Relaxed structures: CuAsO4

One point defect at a time was put into CuAsO4: O vacancy (site 1 of 2); Cu vacancy; Cu-on-As antisite. The perfect cell has 36 atoms. Its lattice was held, and the atoms relaxed.

CuAsO4 (C2/c), relaxed in PBEsol:
{"group": "C2/c", "cell": {"a": 7.721, "b": 6.029, "c": 7.057, "beta": 97.12}, "sites": [["As", "4e", 0, 0.0584, 0.25], ["Cu", "4c", 0.25, 0.25, 0], ["O", "8f", 0.0271, 0.2239, 0.0571], ["O", "8f", 0.1977, 0.0737, 0.7918]]}

CuAsO4 (C2/c), relaxed in r2SCAN:
{"group": "C2/c", "cell": {"a": 7.701, "b": 5.892, "c": 7.189, "beta": 96.92}, "sites": [["As", "4e", 0, 0.0641, 0.75], ["Cu", "4d", 0.25, 0.25, 0.5], ["O", "8f", 0.0277, 0.2288, 0.5609], ["O", "8f", 0.1932, 0.0771, 0.2918]]}

CuAsO4 (C2/c), relaxed in r2SCAN+D4:
{"group": "C2/c", "cell": {"a": 7.701, "b": 5.766, "c": 7.131, "beta": 96.76}, "sites": [["As", "4e", 0, 0.0679, 0.25], ["Cu", "4c", 0.25, 0.25, 0], ["O", "8f", 0.0264, 0.235, 0.0584], ["O", "8f", 0.1936, 0.075, 0.7899]]}

A neutral O vacancy (site 1 of 2) in CuAsO4 (C2/c), 36-atom cell, relaxed in HSE06:
35
Lattice="-0.8655 0 7.2342 7.634 0 -0.0188 -3.817 9.0654 0.0094" pbc="T T T"
Cu 1.848 1.534 0.028
Cu 1.841 7.447 0.165
O 0.102 1.346 0.507
O 4.031 4.391 0.527
O -1.52 5.732 1.307
O 2.146 2.564 1.49
O 2.104 8.539 1.583
As -0.023 6.493 1.656
As -0.276 0.346 1.826
As 3.607 3.364 1.806
O 5 2.466 2.131
O 1.285 5.5 2.11
O -2.637 8.584 2.101
O -0.53 7.438 2.988
O -0.63 1.32 3.169
O 3.247 4.309 3.17
Cu 5.267 1.475 3.629
Cu 1.506 4.505 3.603
Cu -2.293 7.576 3.552
O -0.239 4.715 4.027
O 3.528 1.649 4.128
O 3.611 7.746 4.092
O -2.024 6.563 5.032
O 5.546 0.454 5.086
O 1.745 3.532 5.12
As 3.145 2.644 5.446
As -0.644 5.653 5.363
As 3.157 8.679 5.45
O 0.74 0.512 5.793
O 4.583 3.468 5.782
O 0.674 6.56 5.855
O -1.038 4.686 6.697
O 2.728 1.704 6.8
O 2.749 7.738 6.785
Cu -2.749 4.549 7.222

A neutral O vacancy (site 1 of 2) in CuAsO4 (C2/c), 36-atom cell, relaxed in PBEsol:
35
Lattice="-0.8661 0 7.004 7.7208 0 -0.0089 -3.8604 9.0438 0.0044" pbc="T T T"
Cu 1.879 1.525 0.031
Cu 1.865 7.423 0.155
O 0.097 1.37 0.423
O 4.042 4.41 0.444
O -1.607 5.75 1.322
O 2.126 2.611 1.471
O 2.091 8.567 1.545
As -0.046 6.483 1.574
As -0.271 0.344 1.757
As 3.645 3.366 1.751
O 1.337 5.553 2.03
O -2.608 8.625 1.998
O 5.116 2.543 2.052
O -0.523 7.428 2.954
O -0.614 1.345 3.114
O 3.289 4.333 3.131
Cu -2.308 7.559 3.43
Cu 5.339 1.478 3.516
Cu 1.512 4.484 3.487
O -0.269 4.634 3.847
O 3.569 1.623 3.944
O 3.645 7.696 3.9
O 5.575 0.396 4.947
O -2.079 6.508 4.902
O 1.721 3.455 4.983
As -0.643 5.627 5.177
As 3.197 2.639 5.279
As 3.203 8.651 5.273
O 0.812 0.442 5.59
O 4.692 3.417 5.59
O 0.741 6.503 5.616
O -1.026 4.705 6.579
O 2.799 7.69 6.629
O 2.794 1.674 6.654
Cu -2.784 4.554 7.002

A neutral O vacancy (site 1 of 2) in CuAsO4 (C2/c), 36-atom cell, relaxed in r2SCAN:
35
Lattice="-0.8609 0 7.1369 7.7007 0 -0.0058 -3.8503 8.838 0.0029" pbc="T T T"
Cu 1.869 1.495 0.029
Cu 1.871 7.254 0.157
O 0.095 1.373 0.463
O 4.042 4.332 0.478
O -1.56 5.606 1.329
O 2.157 2.537 1.497
As -0.042 6.374 1.623
O 2.121 8.369 1.57
As -0.269 0.381 1.801
As 3.639 3.324 1.79
O -2.636 8.414 2.046
O 5.069 2.462 2.094
O 1.306 5.414 2.068
O -0.523 7.294 2.996
O -0.614 1.348 3.16
O 3.288 4.269 3.164
Cu -2.306 7.389 3.504
Cu 5.321 1.445 3.589
Cu 1.517 4.394 3.556
O -0.258 4.527 3.942
O 3.553 1.558 4.039
O 3.632 7.497 4.003
O 5.586 0.401 5.045
O -2.045 6.372 4.997
O 1.751 3.401 5.078
As -0.64 5.471 5.29
As 3.182 2.54 5.38
As 3.192 8.424 5.375
O 0.77 0.46 5.692
O 4.648 3.341 5.691
O 0.714 6.365 5.737
O 2.783 1.595 6.747
O -1.021 4.529 6.656
O 2.804 7.482 6.728
Cu -2.767 4.435 7.125

A neutral O vacancy (site 1 of 2) in CuAsO4 (C2/c), 36-atom cell, relaxed in r2SCAN+D4:
35
Lattice="-0.8473 0 7.0805 7.701 0 0.0088 -3.8505 8.6491 -0.0044" pbc="T T T"
Cu 1.872 1.463 0.032
Cu 1.868 7.1 0.157
O 0.091 1.383 0.441
O 4.032 4.273 0.462
O -1.564 5.502 1.33
O 2.16 2.489 1.506
As -0.04 6.262 1.605
O 2.118 8.208 1.572
As -0.265 0.396 1.784
As 3.643 3.277 1.785
O 1.31 5.303 2.043
O -2.628 8.247 2.01
O 5.084 2.432 2.077
O -0.51 7.172 2.987
O -0.599 1.354 3.151
O 3.299 4.214 3.164
Cu 1.52 4.296 3.534
Cu -2.3 7.232 3.471
Cu 5.33 1.417 3.57
O -0.262 4.389 3.897
O 3.555 1.492 3.995
O 3.632 7.301 3.96
O 5.591 0.383 5.029
O -2.039 6.232 4.973
O 1.757 3.317 5.061
As -0.63 5.333 5.246
As 3.193 2.461 5.346
As 3.202 8.222 5.338
O 0.784 0.441 5.633
O 4.664 3.258 5.643
O 0.73 6.226 5.674
O -1.001 4.403 6.624
O 2.806 1.518 6.717
O 2.823 7.29 6.698
Cu -2.755 4.342 7.065

A neutral Cu vacancy in CuAsO4 (C2/c), 36-atom cell, spin-polarized, relaxed in HSE06:
{"group": "P-1", "cell": {"a": 7.286, "b": 7.634, "c": 9.836, "alpha": 67.17, "beta": 87.3, "gamma": 83.04}, "sites": [["As", "2i", 0.2389, 0.346, 0.3043], ["As", "2i", 0.2474, 0.0222, 0.9634], ["As", "2i", 0.2535, 0.6839, 0.6282], ["Cu", "1f", 0.5, 0, 0.5], ["Cu", "2i", 0.0048, 0.8313, 0.8342], ["Cu", "2i", 0.4956, 0.6704, 0.1722], ["O", "2i", 0.0594, 0.3746, 0.1909], ["O", "2i", 0.066, 0.0413, 0.8553], ["O", "2i", 0.0722, 0.7287, 0.5085], ["O", "2i", 0.1556, 0.4502, 0.4235], ["O", "2i", 0.201, 0.17, 0.0546], ["O", "2i", 0.2117, 0.8269, 0.7249], ["O", "2i", 0.2905, 0.7842, 0.0632], ["O", "2i", 0.2962, 0.4456, 0.7204], ["O", "2i", 0.2966, 0.1067, 0.3854], ["O", "2i", 0.4198, 0.4432, 0.1998], ["O", "2i", 0.4326, 0.1003, 0.8553], ["O", "2i", 0.4395, 0.767, 0.5213]]}

A neutral Cu vacancy in CuAsO4 (C2/c), 36-atom cell, spin-polarized, relaxed in PBEsol:
{"group": "P-1", "cell": {"a": 7.057, "b": 7.721, "c": 9.833, "alpha": 66.88, "beta": 87.21, "gamma": 82.88}, "sites": [["As", "2i", 0.2439, 0.6413, 0.6979], ["As", "2i", 0.2444, 0.3176, 0.3692], ["As", "2i", 0.2498, 0.9862, 0.0383], ["Cu", "1h", 0.5, 0.5, 0.5], ["Cu", "2i", 0.0063, 0.6716, 0.1695], ["Cu", "2i", 0.4934, 0.8305, 0.8348], ["O", "2i", 0.0434, 0.5649, 0.8034], ["O", "2i", 0.0577, 0.905, 0.1493], ["O", "2i", 0.066, 0.2336, 0.4953], ["O", "2i", 0.1726, 0.8639, 0.5732], ["O", "2i", 0.2057, 0.2266, 0.9458], ["O", "2i", 0.2171, 0.5627, 0.2822], ["O", "2i", 0.2863, 0.8308, 0.951], ["O", "2i", 0.2931, 0.1716, 0.2756], ["O", "2i", 0.3011, 0.47, 0.6278], ["O", "2i", 0.422, 0.6227, 0.8174], ["O", "2i", 0.444, 0.9576, 0.1472], ["O", "2i", 0.4472, 0.2893, 0.4733]]}

A neutral Cu vacancy in CuAsO4 (C2/c), 36-atom cell, spin-polarized, relaxed in r2SCAN:
{"group": "P-1", "cell": {"a": 7.189, "b": 7.701, "c": 9.64, "alpha": 66.46, "beta": 87.24, "gamma": 83.08}, "sites": [["As", "2i", 0.2401, 0.6469, 0.7006], ["As", "2i", 0.2478, 0.983, 0.0416], ["As", "2i", 0.2489, 0.3093, 0.3763], ["Cu", "1h", 0.5, 0.5, 0.5], ["Cu", "2i", 0.0045, 0.6661, 0.1655], ["Cu", "2i", 0.4956, 0.8408, 0.8287], ["O", "2i", 0.054, 0.5649, 0.8152], ["O", "2i", 0.0609, 0.8959, 0.1515], ["O", "2i", 0.0644, 0.2335, 0.4975], ["O", "2i", 0.1663, 0.8711, 0.5747], ["O", "2i", 0.2043, 0.2232, 0.9503], ["O", "2i", 0.2127, 0.5516, 0.2801], ["O", "2i", 0.2868, 0.843, 0.9416], ["O", "2i", 0.292, 0.1654, 0.2811], ["O", "2i", 0.2966, 0.4849, 0.6222], ["O", "2i", 0.4248, 0.6341, 0.8095], ["O", "2i", 0.4381, 0.9498, 0.1516], ["O", "2i", 0.4413, 0.2837, 0.4838]]}

A neutral Cu vacancy in CuAsO4 (C2/c), 36-atom cell, spin-polarized, relaxed in r2SCAN+D4:
{"group": "P-1", "cell": {"a": 7.131, "b": 7.701, "c": 9.467, "alpha": 66.0, "beta": 87.26, "gamma": 83.24}, "sites": [["As", "2i", 0.2395, 0.6481, 0.7017], ["As", "2i", 0.2473, 0.982, 0.0436], ["As", "2i", 0.2486, 0.3062, 0.3796], ["Cu", "1h", 0.5, 0.5, 0.5], ["Cu", "2i", 0.0047, 0.6648, 0.1652], ["Cu", "2i", 0.4956, 0.8424, 0.8277], ["O", "2i", 0.0516, 0.5659, 0.8188], ["O", "2i", 0.0585, 0.8938, 0.1553], ["O", "2i", 0.0622, 0.2306, 0.5035], ["O", "2i", 0.1666, 0.874, 0.5736], ["O", "2i", 0.2057, 0.2234, 0.9526], ["O", "2i", 0.2144, 0.5495, 0.2816], ["O", "2i", 0.2842, 0.844, 0.9408], ["O", "2i", 0.2903, 0.1623, 0.2835], ["O", "2i", 0.2934, 0.4863, 0.6223], ["O", "2i", 0.4272, 0.6325, 0.8121], ["O", "2i", 0.4401, 0.9455, 0.1554], ["O", "2i", 0.4432, 0.2798, 0.4888]]}

A neutral Cu-on-As antisite in CuAsO4 (C2/c), 36-atom cell, spin-polarized, relaxed in HSE06:
36
Lattice="-0.8655 0 7.2342 7.634 0 -0.0188 -3.817 9.0654 0.0094" pbc="T T T"
O 3.921 4.278 0.427
O 0.172 1.35 0.461
O 0.258 7.502 0.471
O 2.181 2.468 1.496
O -1.808 5.472 1.474
O 2.184 8.597 1.477
As -0.216 0.402 1.809
As 3.601 3.335 1.799
Cu -0.216 6.109 1.809
O 5.02 2.468 2.102
O 1.375 5.472 2.143
O -2.617 8.597 2.14
O -0.69 7.502 3.146
O -0.604 1.35 3.156
O 3.28 4.278 3.171
Cu 5.285 1.504 3.611
Cu 1.553 4.524 3.63
Cu -2.38 7.616 3.637
O 3.545 1.644 4.081
O -0.214 4.814 4.056
O 3.515 7.749 4.081
O 5.559 0.525 5.111
O 1.748 3.491 5.117
O -2.046 6.599 5.096
As 3.168 2.631 5.416
As -0.649 5.7 5.426
As 3.168 8.733 5.416
O 0.777 0.525 5.722
O 4.588 3.491 5.715
O 0.748 6.599 5.755
O 2.791 1.644 6.751
O -1.085 4.814 6.796
O 2.821 7.749 6.751
Cu 1.051 1.504 7.222
Cu 4.782 4.524 7.202
Cu 1.082 7.616 7.215

A neutral Cu-on-As antisite in CuAsO4 (C2/c), 36-atom cell, spin-polarized, relaxed in PBEsol:
36
Lattice="-0.8661 0 7.004 7.7208 0 -0.0089 -3.8604 9.0438 0.0044" pbc="T T T"
Cu 1.932 1.503 -0.001
O 0.188 7.428 0.273
O 0.161 1.34 0.402
O 4.003 4.36 0.388
O -1.74 5.561 1.405
O 2.154 2.567 1.46
O 2.148 8.59 1.453
As 3.644 3.365 1.747
As -0.217 0.338 1.751
Cu -0.217 6.468 1.751
O 5.134 2.567 2.033
O -2.581 8.59 2.049
O 1.307 5.561 2.097
O -0.594 1.34 3.1
O 3.285 4.36 3.105
O -0.621 7.428 3.229
Cu 5.356 1.503 3.494
Cu 1.507 4.518 3.505
Cu -2.355 7.564 3.542
O 3.582 1.651 3.891
O -0.273 4.666 3.901
O 3.579 7.695 3.901
O 5.581 0.452 4.961
O 1.725 3.448 4.967
O -2.139 6.472 4.989
As 3.211 2.645 5.249
As 3.211 8.695 5.249
As -0.65 5.652 5.253
O 0.841 0.452 5.536
O 4.697 3.448 5.53
O 0.84 6.472 5.517
O 2.84 1.651 6.606
O -1.026 4.666 6.605
O 2.843 7.695 6.597
Cu 4.915 4.518 6.992
Cu 1.056 7.564 6.964

A neutral Cu-on-As antisite in CuAsO4 (C2/c), 36-atom cell, spin-polarized, relaxed in r2SCAN:
36
Lattice="-0.8609 0 7.1369 7.7007 0 -0.0058 -3.8503 8.838 0.0029" pbc="T T T"
Cu 1.926 1.468 -0.002
O 0.193 7.295 0.306
O 0.161 1.337 0.436
O 3.988 4.29 0.424
O -1.723 5.415 1.45
O 2.183 2.487 1.489
O 2.179 8.371 1.479
As -0.215 0.364 1.784
As 3.635 3.32 1.781
Cu -0.215 6.355 1.784
O 5.087 2.487 2.074
O 1.292 5.415 2.119
O -2.61 8.371 2.09
O -0.592 1.337 3.133
O 3.282 4.29 3.139
O -0.624 7.295 3.263
Cu 5.344 1.468 3.565
Cu 1.513 4.422 3.572
Cu -2.356 7.389 3.609
O 3.577 1.586 3.996
O -0.265 4.543 3.989
O 3.564 7.483 4.003
O 5.603 0.459 5.058
O 1.756 3.391 5.059
O -2.095 6.339 5.081
As 3.205 2.553 5.35
As 3.205 8.457 5.35
As -0.646 5.484 5.353
O 0.806 0.459 5.641
O 4.653 3.391 5.64
O 0.804 6.339 5.625
O 2.832 1.586 6.704
O -1.026 4.543 6.716
O 2.845 7.483 6.696
Cu 4.896 4.422 7.127
Cu 1.065 7.389 7.096

A neutral Cu-on-As antisite in CuAsO4 (C2/c), 36-atom cell, spin-polarized, relaxed in r2SCAN+D4:
36
Lattice="-0.8473 0 7.0805 7.701 0 0.0088 -3.8505 8.6491 -0.0044" pbc="T T T"
Cu 1.925 1.437 0.002
O 0.185 7.172 0.282
O 0.154 1.339 0.416
O 3.981 4.236 0.411
O 2.18 2.448 1.495
O -1.73 5.319 1.45
O 2.176 8.198 1.486
As -0.212 0.371 1.77
As 3.639 3.272 1.775
Cu -0.212 6.246 1.77
O 5.097 2.448 2.054
O 1.306 5.319 2.09
O -2.6 8.198 2.055
O -0.578 1.339 3.124
O 3.297 4.236 3.138
O -0.609 7.172 3.258
Cu 5.353 1.437 3.547
Cu 1.521 4.331 3.546
Cu -2.348 7.227 3.578
O -0.266 4.408 3.938
O 3.579 1.522 3.954
O 3.566 7.286 3.962
O 5.608 0.437 5.043
O 1.761 3.31 5.036
O -2.091 6.188 5.053
As 3.215 2.482 5.315
As -0.635 5.341 5.31
As 3.215 8.253 5.315
O 0.822 0.437 5.586
O 4.669 3.31 5.594
O 0.82 6.188 5.568
O 2.851 1.522 6.676
O -1.005 4.408 6.682
O 2.865 7.286 6.667
Cu 1.077 7.227 7.043
Cu 4.91 4.331 7.084
